Relaxed surfaces of V5SeB2H (I4/mcm)

Miller indices refer to the conventional cell with roughly a = 5.8 Å, c = 11.0 Å. A slab's termination, or an adsorbate's site, needn't be the most stable one. Unless it was free, the lattice is the bulk crystal's, which may come from another functional.

A (001) slab (8 B, 4 H, 4 Se and 20 V atoms), relaxed in r2SCAN:
36
Lattice="5.8003 0 0 0 5.8003 0 0 0 25.373" pbc="T T F"
Se 0 0 7.255
H 0 2.9 7.466
V 1.892 1.013 8.599
V 4.783 1.911 8.576
V 1.017 3.89 8.576
V 3.908 4.787 8.599
V 0 0 9.939
B 3.556 0.661 9.972
B 0.663 2.233 9.975
V 2.9 2.9 9.97
B 5.137 3.567 9.975
B 2.244 5.139 9.972
V 1.929 0.97 11.439
V 4.824 1.929 11.436
V 0.976 3.872 11.436
V 3.871 4.831 11.439
Se 0 0 12.684
H 2.9 0 12.686
H 0 2.9 12.687
Se 2.9 2.9 12.689
V 3.877 0.972 13.937
V 0.971 1.931 13.934
V 4.829 3.87 13.934
V 1.924 4.829 13.937
V 0 0 15.403
B 2.237 0.667 15.398
B 5.145 2.239 15.402
V 2.9 2.9 15.434
B 0.656 3.562 15.402
B 3.563 5.133 15.398
V 3.917 0.99 16.797
V 1.008 1.887 16.774
V 4.792 3.913 16.774
V 1.883 4.811 16.797
H 2.9 0 17.907
Se 2.9 2.9 18.118

A (312) slab (24 B, 12 H, 12 Se and 60 V atoms), relaxed in r2SCAN:
108
Lattice="6.7862 0 0 -3.1292 15.4312 0 0 0 24.9819" pbc="T T F"
Se -0.217 4.258 7.132
V 3.79 0.709 7.574
V 1.966 3.017 7.556
B -0.094 8.665 7.849
H 0.904 1.61 8.042
H 2.749 9.505 8.001
V -0.506 6.619 8.126
V 4.635 9.111 8.108
V 1.819 5.46 8.212
B 2.394 15.17 8.211
V 3.569 13.204 8.263
V 5.821 1.93 8.354
V 4.289 4.416 8.377
B -1.927 11.186 8.37
Se 3.847 6.833 8.567
B 3.664 2.44 8.726
V 1.693 8.1 8.834
Se -0.967 14.615 8.763
V 0.023 10.534 8.899
V 2.899 11.009 9.145
V 1.311 13.496 9.149
B 2.511 3.704 9.489
V 1.903 1.583 9.692
V 0.305 4.174 9.699
H 0.242 12.145 9.768
V 4.294 0.598 9.915
H 5.271 4.449 9.896
B -1.918 10.262 9.917
B 0.616 6.359 9.958
V -0.642 8.317 9.979
V -1.578 12.464 10.037
V 3.606 14.964 10.044
B 2.991 12.884 10.385
V 2.605 5.655 10.602
Se -0.323 1.95 10.728
V 4.247 3.089 10.694
Se 1.509 9.692 10.723
V 5.361 6.047 10.824
V 3.753 8.538 10.821
B 1.834 14.183 11.161
V 1.24 12.062 11.447
V -0.402 14.636 11.382
B 0.602 5.34 11.543
V 1.837 3.362 11.643
H 2.752 7.203 11.584
H -2.203 14.924 11.618
B 3.066 1.391 11.712
V 3.639 11.066 11.653
V 0.937 7.511 11.816
V -0.728 10.076 11.82
B -1.314 7.957 12.111
V 5.065 0.688 12.38
V 3.564 13.556 12.402
Se 3.997 4.747 12.509
Se -0.99 12.447 12.473
V 1.071 1.074 12.602
V -0.557 3.637 12.58
B 4.32 9.236 12.871
V 3.735 7.117 13.162
V 2.069 9.682 13.166
B 3.07 0.371 13.269
V -0.632 6.128 13.329
V 1.169 13.831 13.339
H 5.21 2.27 13.363
H 0.255 9.99 13.398
B 2.405 11.853 13.439
V 1.766 5.132 13.535
V 3.408 2.557 13.599
B 1.172 3.01 13.821
V -0.747 8.656 14.161
V 4.431 11.146 14.158
Se 1.498 7.502 14.259
V -1.24 14.104 14.288
Se 3.33 15.244 14.254
V 0.401 11.538 14.38
B 0.016 4.31 14.597
V 6.187 2.23 14.938
V 4.585 4.729 14.944
V 3.648 8.876 15.003
B 2.39 10.834 15.023
V 1.842 1.165 15.067
B 4.925 6.931 15.065
H -2.264 12.745 15.086
H 2.765 5.049 15.214
V 4.233 0.179 15.289
V 2.702 13.02 15.283
B 0.495 13.49 15.493
V 1.696 3.698 15.833
V 0.108 6.184 15.836
V 2.983 6.66 16.083
V 1.314 9.093 16.148
Se 3.974 2.578 16.219
B -0.657 14.754 16.255
Se -0.84 10.361 16.414
B 4.934 6.007 16.612
V -1.282 12.777 16.605
V -2.814 15.264 16.628
V -0.562 3.989 16.719
B 0.613 2.024 16.771
V 1.187 11.734 16.77
H 5.232 0.152 16.94
V -1.629 8.083 16.874
V 3.513 10.574 16.856
H 0.257 7.689 16.981
B 3.1 8.529 17.133
V 2.346 1.054 17.408
V 1.041 14.177 17.426
Se 3.224 12.935 17.85

A (211) slab (20 B, 10 H, 10 Se and 50 V atoms), relaxed in r2SCAN with the first 31 atoms held:
90
Lattice="6.7862 0 0 -0.6503 10.6262 0 0 0 26.8786" pbc="T T F"
H 3.393 0.792 11.401
Se -0.325 6.105 11.401
V 1.564 1.105 11.532
B 6.124 1.597 11.738
B 0.589 9.542 11.651
V 1.829 7.612 12.031
B 4.97 3 12.325
B 3.068 5.681 12.412
V 2.743 3.493 12.531
H 0.914 3.806 12.662
Se 3.982 9.119 12.662
V 6.219 8.049 12.946
V 4.39 0.958 12.962
V 5.056 5.111 13.208
V 0 0 13.293
V 1.08 5.515 13.377
V -0.083 2.577 13.639
V 1.746 9.668 13.623
Se 2.154 1.507 13.923
H 5.222 6.82 13.923
V 3.393 7.134 14.054
B 3.068 4.945 14.173
B 1.166 7.626 14.26
V 4.307 3.014 14.554
B 0.012 9.029 14.847
B 5.547 1.084 14.935
V 4.571 9.521 15.053
Se 6.461 4.522 15.184
H 2.743 9.835 15.184
V 1.911 3.452 15.468
V 6.219 6.987 15.484
B 0.558 1.613 7.445
H 3.408 2.489 7.445
Se -0.243 7.805 7.447
V 5.285 2.087 7.645
B 5.545 4.147 7.609
V -0.516 10.264 8.042
V 1.852 6.473 8.079
V 0.699 3.606 8.2
V 1.795 9.142 8.312
V 3.594 4.124 8.379
Se 3.827 10.551 8.41
V 2.345 1.218 8.501
V 4.296 8.194 8.715
H 0.785 5.311 8.831
V 5.807 5.72 8.968
B 3.639 6.188 9.221
B 5.537 3.499 9.254
V 0.01 1.601 9.601
B 2.508 7.586 9.814
B 0.607 10.3 9.894
V 0.296 8.098 9.978
Se 2.176 3.09 10.123
H 5.275 8.408 10.177
V 4.399 1.956 10.405
V 1.895 5.564 10.425
V 2.599 9.717 10.634
V 4.295 4.607 10.786
V 5.352 10.13 10.809
V -0.076 3.643 11.131
V 4.233 7.174 11.124
V 0.781 0.495 15.78
V 1.843 6.035 15.785
V 3.55 0.915 15.947
V 4.238 5.076 16.152
V 1.744 8.659 16.178
H 0.879 2.221 16.436
Se 3.973 7.541 16.473
V 5.862 2.523 16.619
B 5.532 0.328 16.697
B 3.651 3.037 16.769
V 6.138 9.023 17
B 2.488 4.455 17.314
B 0.621 7.109 17.367
V 0.294 4.894 17.613
H 5.294 5.294 17.794
V 1.861 2.472 17.939
Se 2.285 0.048 18.089
V 3.811 9.417 18.082
V 4.32 1.49 18.296
V 2.579 6.48 18.254
V 5.46 7.011 18.412
V 6.649 0.353 18.552
V 4.19 4.122 18.587
B 0.616 6.444 19.036
V 0.855 8.526 18.97
H 2.744 8.158 19.133
Se 6.373 2.817 19.2
B 5.586 9.013 19.162
V 1.883 4.488 19.408

A (111) slab (24 B, 12 H, 12 Se and 60 V atoms), relaxed in r2SCAN:
108
Lattice="8.2029 0 0 -4.1014 11.5647 0 0 0 26.0645" pbc="T T F"
Se 0.013 2.645 7.204
H 2.083 8.41 7.223
Se 4.72 7.265 7.51
B 2.071 11.04 7.624
V 2.056 1.124 7.829
V 0.701 9.525 7.916
V 3.458 9.419 7.968
B -1.18 10.746 8.25
V 0.068 4.953 8.329
V 4.186 4.953 8.322
B -2.956 10.791 8.271
V 6.131 3.336 8.524
V 2.335 6.906 8.46
V 4.672 0.528 8.699
V 7.596 0.572 8.664
Se -0.085 7.435 8.883
H 6.11 1.624 9.067
V -2.15 8.948 9.055
B 2.11 4.698 9.238
H 2.067 1.941 9.342
B 2.061 10.473 9.287
V -2.117 6.162 9.438
V 0.669 3.046 9.645
V 3.495 2.997 9.652
V 2.054 0.178 10.043
B -1.092 4.349 10.183
B 5.201 4.334 10.192
V -0.018 10.114 10.181
V 4.097 10.119 10.203
V 2.041 8.412 10.259
V 0.677 5.701 10.637
V 3.466 5.718 10.635
V 6.155 2.484 10.912
B 2.076 4.025 11.043
Se -0.005 1.075 11.093
Se 4.112 1.067 11.112
H 2.071 6.827 11.133
H -2.089 6.859 11.099
B -2.063 9.706 11.183
V 2.049 11.222 11.355
V -0.683 7.998 11.485
V 4.751 8.009 11.512
V 6.15 5.209 11.983
V 0.01 3.616 12.095
V 4.112 3.625 12.1
B 1.086 9.352 12.061
B 3.003 9.358 12.065
V 2.059 2.026 12.199
V -3.434 10.738 12.605
V -0.675 10.726 12.595
V 2.047 7.517 12.834
B -2.058 9.03 12.933
H 2.053 0.344 12.987
Se 0.004 6.13 13.024
Se 4.098 6.126 13.041
H 6.15 0.347 13.078
B 6.159 3.226 13.131
V 2.055 4.739 13.23
V 4.777 1.53 13.47
V 7.536 1.518 13.46
V 2.043 10.23 13.866
B 1.098 2.898 13.999
B 3.015 2.904 14.003
V -0.011 8.631 13.965
V 4.091 8.64 13.969
V -2.049 7.047 14.082
V -0.65 4.247 14.552
V 4.784 4.258 14.579
V 2.053 1.034 14.71
B 6.164 2.55 14.882
H 2.031 5.429 14.931
H 6.19 5.397 14.965
B 2.025 8.231 15.022
Se -0.01 11.189 14.952
Se 4.107 11.181 14.972
V -2.053 9.772 15.153
V 0.635 6.538 15.43
V 3.425 6.555 15.428
V 2.06 3.844 15.805
V 0.004 2.137 15.862
V 4.12 2.142 15.884
B -1.099 7.922 15.872
B 5.194 7.907 15.881
V 6.149 0.513 16.022
V 3.432 9.21 16.42
V 0.606 9.259 16.412
V -1.985 6.094 16.626
H 2.034 10.315 16.723
B 2.041 1.784 16.778
B 1.991 7.558 16.827
V 6.252 3.308 17.01
H -2.008 10.632 16.998
Se 4.186 4.821 17.181
V 0.607 0.119 17.401
V 3.531 0.163 17.365
V -2.029 8.92 17.54
V 1.766 5.35 17.605
V -0.084 7.303 17.743
V 4.034 7.303 17.736
B 5.282 1.51 17.815
B 7.057 1.465 17.794
V 3.401 2.731 18.148
V 0.643 2.837 18.096
V 2.045 11.132 18.235
B 2.03 1.216 18.441
Se -0.619 4.991 18.555
H 2.018 3.847 18.842
Se 4.088 9.611 18.861

A (112) slab (16 B, 8 H, 8 Se and 40 V atoms), relaxed in r2SCAN:
72
Lattice="6.7862 0 0 0 8.2029 0 0 0 27.6304" pbc="T T F"
H 3.427 2.057 7.239
Se 2.264 7.543 7.248
V 6.68 0.071 7.515
V 1.642 1.769 8.014
V 4.236 0.68 8.21
B 6.066 2.001 8.221
V 4.411 3.412 8.208
Se 2.132 4.191 8.731
B 5.495 5.286 8.918
V 0.759 6.297 8.941
B 5.501 7.079 8.886
V 3.519 6.269 9.197
V 6.683 3.509 9.626
V 6.732 0.651 9.793
B 4.961 2.047 9.755
V 2.659 2.03 10.179
H 0.875 2.097 10.546
V 4.283 4.124 10.533
V 4.313 0.024 10.608
H 0.897 6.2 10.67
V 5.855 6.181 10.907
V 1.908 4.791 11.267
V 1.92 7.583 11.26
B 3.628 6.184 11.431
V 5.051 2.082 11.997
Se 6.459 4.122 12.139
Se 6.457 0.027 12.199
B 3.06 1.12 12.184
B 3.053 3.023 12.165
V 1.073 2.073 12.399
B 2.485 6.176 12.916
V 4.219 4.793 13.049
V 4.214 7.551 13.086
V 0.263 6.171 13.477
V 1.827 0.026 13.822
H 5.222 2.064 13.841
V 1.83 4.127 13.809
H 5.221 6.166 13.79
V 3.394 2.07 14.154
V 6.23 3.45 14.544
V 6.224 0.692 14.581
B 1.172 2.075 14.714
V 2.584 6.174 15.231
Se 3.986 4.129 15.432
B 0.597 5.222 15.446
Se 3.984 0.021 15.491
B 0.604 7.124 15.465
V 5.392 6.183 15.633
B 0.029 2.082 16.2
V 1.749 0.689 16.363
V 1.737 3.481 16.37
V 4.589 2.08 16.724
H 2.76 2.098 16.96
V 6.13 4.125 17.023
V 6.16 0.023 17.098
H 2.782 6.198 17.085
V 0.998 6.132 17.451
V 3.711 4.752 17.838
B 5.483 6.148 17.875
V 3.76 7.61 18.004
V 0.138 2.167 18.434
B 4.949 1.185 18.712
V 2.898 2.195 18.689
B 4.942 2.978 18.744
Se 1.525 0.09 18.899
V 6.207 4.782 19.421
B 4.377 6.103 19.409
V 6.032 7.513 19.422
V 2.015 5.87 19.616
V 3.763 4.173 20.115
Se 1.393 3.441 20.382
H 0.23 6.158 20.391

A (213) slab (20 B, 10 H, 10 Se and 50 V atoms), relaxed in r2SCAN with the first 31 atoms held:
90
Lattice="6.7862 0 0 2.4788 12.7308 0 0 0 24.5922" pbc="T T F"
V 6.786 11.892 10.438
V 2.743 1.23 10.636
V 6.703 2.667 10.586
V 3.559 5.471 10.649
B 5.547 6.449 10.683
B 6.124 9.686 10.756
H 0.914 1.143 10.964
Se 2.154 7.509 10.964
V 4.39 11.046 10.996
V 4.307 3.125 11.491
H 7.7 5.107 12.017
V 6.703 7.936 11.986
Se 8.94 11.473 12.017
B 4.97 9.296 12.226
V 5.056 0.78 12.332
V 5.872 5.02 12.345
B 5.547 12.532 12.299
V 1.911 3.584 12.395
V 4.307 7.089 12.544
V 2.743 9.159 12.742
V 6.703 10.595 12.692
V 1.08 0.668 12.755
B 3.068 1.646 12.789
B 3.645 4.883 12.861
Se 6.461 2.706 13.07
V 1.911 6.243 13.101
H 7.7 9.071 13.07
V 4.307 11.053 13.596
H 5.222 0.305 14.123
V 4.224 3.133 14.091
Se 6.461 6.67 14.123
Se 4.745 12.115 7.101
V 6.682 0.03 7.496
H 3.431 2.041 7.714
Se 4.691 8.369 7.705
V 2.344 4.873 8.001
B 7.441 6.122 8.116
B 8.028 9.493 8.213
V 4.255 0.431 8.307
V 1.657 1.642 8.318
V 3.234 10.387 8.334
V 6.769 3.968 8.377
V 2.338 7.535 8.521
B 8.003 11.221 8.517
B 6.097 1.765 8.619
V 5.222 6.002 8.55
H 3.408 6.059 8.724
V 5.999 10.382 8.66
V 4.393 3.132 8.93
V 6.752 7.953 9.282
V 9.207 12.721 9.826
Se 2.138 3.51 9.913
H 3.391 9.905 10.002
B 4.965 1.363 10.14
B 5.55 4.612 10.191
V 7.536 5.575 10.272
V 4.396 8.39 10.254
V 8.349 9.831 10.298
B 2.504 4.5 14.316
B 3.089 7.726 14.427
V 5.076 8.705 14.45
V 3.424 0.249 14.497
V 8.702 11.5 14.497
V 1.805 2.279 14.616
V 7.054 4.367 14.774
V 4.236 5.809 14.828
V 7.889 8.605 14.809
B 3.089 9.566 14.898
B 1.134 0.107 14.97
H 5.23 4.308 15.045
Se 6.469 10.642 15.15
V 6.094 1.486 15.5
V 1.879 6.24 15.794
V 4.22 11.059 16.158
V 2.62 3.783 16.398
B 2.538 12.409 16.397
B 0.646 2.983 16.521
V 6.253 6.716 16.574
V 3.498 8.184 16.556
V 1.915 1.083 16.734
V 5.464 3.904 16.708
V 8.676 10.207 16.706
V 6.954 12.413 16.706
B 7.423 4.697 16.865
B 8.009 8.072 16.95
V 6.211 9.238 17.043
Se 3.881 5.762 17.368
H 5.175 12.178 17.362
Se 4.164 1.994 17.547
H 5.266 7.919 17.674

A (001) slab (8 B, 4 H, 4 Se and 20 V atoms), relaxed in r2SCAN with the first 18 atoms held:
36
Lattice="5.8003 0 0 0 5.8003 0 0 0 24.1214" pbc="T T F"
V 0 0 9.983
B 2.225 0.675 9.983
B 5.125 2.225 9.983
V 2.9 2.9 9.983
B 0.675 3.575 9.983
B 3.575 5.125 9.983
V 3.873 0.973 11.435
V 0.973 1.927 11.435
V 4.828 3.873 11.435
V 1.927 4.828 11.435
Se 0 0 12.687
H 2.9 0 12.687
H 0 2.9 12.687
Se 2.9 2.9 12.687
V 1.927 0.973 13.938
V 4.828 1.927 13.938
V 0.973 3.873 13.938
V 3.873 4.828 13.938
Se 0 0 7.263
Se 2.9 2.9 7.263
H 2.9 0 7.463
H 0 2.9 7.463
V 3.876 0.976 8.569
V 0.976 1.924 8.569
V 4.825 3.876 8.569
V 1.924 4.825 8.569
V 0 0 15.412
B 3.559 0.659 15.422
B 0.659 2.241 15.422
V 2.9 2.9 15.412
B 5.142 3.559 15.422
B 2.241 5.142 15.422
V 1.877 1.024 16.789
V 4.777 1.877 16.789
V 1.024 3.924 16.789
V 3.924 4.777 16.789

A (312) slab (24 B, 12 H, 12 Se and 60 V atoms), relaxed in r2SCAN with the first 42 atoms held:
108
Lattice="6.7862 0 0 -3.1292 15.4312 0 0 0 25.0981" pbc="T T F"
V 4.224 3.073 10.649
V 2.577 5.644 10.638
Se -0.325 1.971 10.754
Se 1.503 9.687 10.754
V 5.387 6.014 10.87
V 3.74 8.585 10.859
B 1.841 14.189 11.158
V -0.386 14.641 11.442
V 1.261 12.07 11.453
V 1.829 3.355 11.622
B 0.589 5.322 11.562
H 2.743 7.213 11.622
V 3.657 11.071 11.622
H -2.215 14.929 11.622
B 3.068 1.388 11.683
V 0.914 7.501 11.803
V -0.733 10.071 11.792
B -1.313 7.953 12.087
V 5.056 0.696 12.375
V 3.574 13.557 12.386
Se 3.982 4.739 12.491
Se -0.976 12.455 12.491
V 1.08 1.066 12.607
V -0.567 3.637 12.596
B 4.32 9.241 12.895
V 3.74 7.122 13.19
V 2.093 9.693 13.179
B 3.068 0.374 13.299
H 5.222 2.265 13.359
V -0.65 6.123 13.359
H 0.264 9.981 13.359
B 2.418 11.872 13.42
V 1.178 13.838 13.359
V 3.393 2.553 13.54
V 1.746 5.123 13.529
B 1.166 3.005 13.824
V -0.733 8.609 14.123
V 4.406 11.179 14.112
Se 1.503 7.507 14.228
Se 3.332 15.222 14.228
V 0.43 11.55 14.344
V -1.218 14.12 14.333
Se -0.278 4.268 7.131
V 1.912 3.11 7.566
B -0.098 8.666 7.845
H 0.944 1.607 8.02
H 2.743 9.511 8.011
V -0.521 6.629 8.125
V 4.633 9.123 8.103
V 1.813 5.461 8.208
V 3.575 13.242 8.268
B 2.435 15.2 8.28
V 5.896 1.904 8.401
V 4.257 4.41 8.369
B -1.918 11.203 8.373
Se 3.847 6.844 8.62
B 3.629 2.423 8.662
V 1.677 8.109 8.848
V 0.026 10.526 8.904
Se -0.917 14.661 8.85
V 2.908 11.015 9.148
V 1.349 13.522 9.139
B 2.491 3.716 9.488
V 1.9 1.603 9.688
V 0.275 4.157 9.685
H 0.262 12.149 9.762
V 4.261 0.584 9.855
H 5.254 4.444 9.888
B -1.914 10.265 9.906
B 0.606 6.352 9.955
V -0.658 8.308 9.971
V -1.553 12.47 10.052
V 3.616 14.979 10.078
B 3.009 12.893 10.38
B -0.001 4.289 14.612
V 6.182 2.192 14.928
V 4.556 4.731 14.934
V 3.669 8.885 15.011
B 2.398 10.841 15.022
V 1.842 1.177 15.094
B 4.923 6.93 15.078
H -2.264 12.752 15.055
V 4.221 0.226 15.234
H 2.731 5.057 15.211
V 2.71 13.025 15.307
B 0.518 13.518 15.56
V 0.111 6.199 15.832
V 1.675 3.684 15.852
V 2.98 6.669 16.084
V 1.329 9.095 16.143
Se 3.917 2.663 16.193
B -0.611 14.751 16.316
Se -0.832 10.338 16.38
V -1.283 12.713 16.534
B 4.942 5.997 16.614
V -2.752 15.251 16.644
H 2.249 15.374 16.625
V -0.64 3.942 16.728
V 1.212 11.712 16.766
B 0.573 2.032 16.854
V -1.626 8.078 16.878
V 3.522 10.578 16.857
H 0.267 7.686 16.978
B 3.106 8.529 17.137
V 2.475 1.051 17.481
V 1.155 14.381 17.489
V 5.396 1.354 17.576
Se 3.246 12.915 17.844
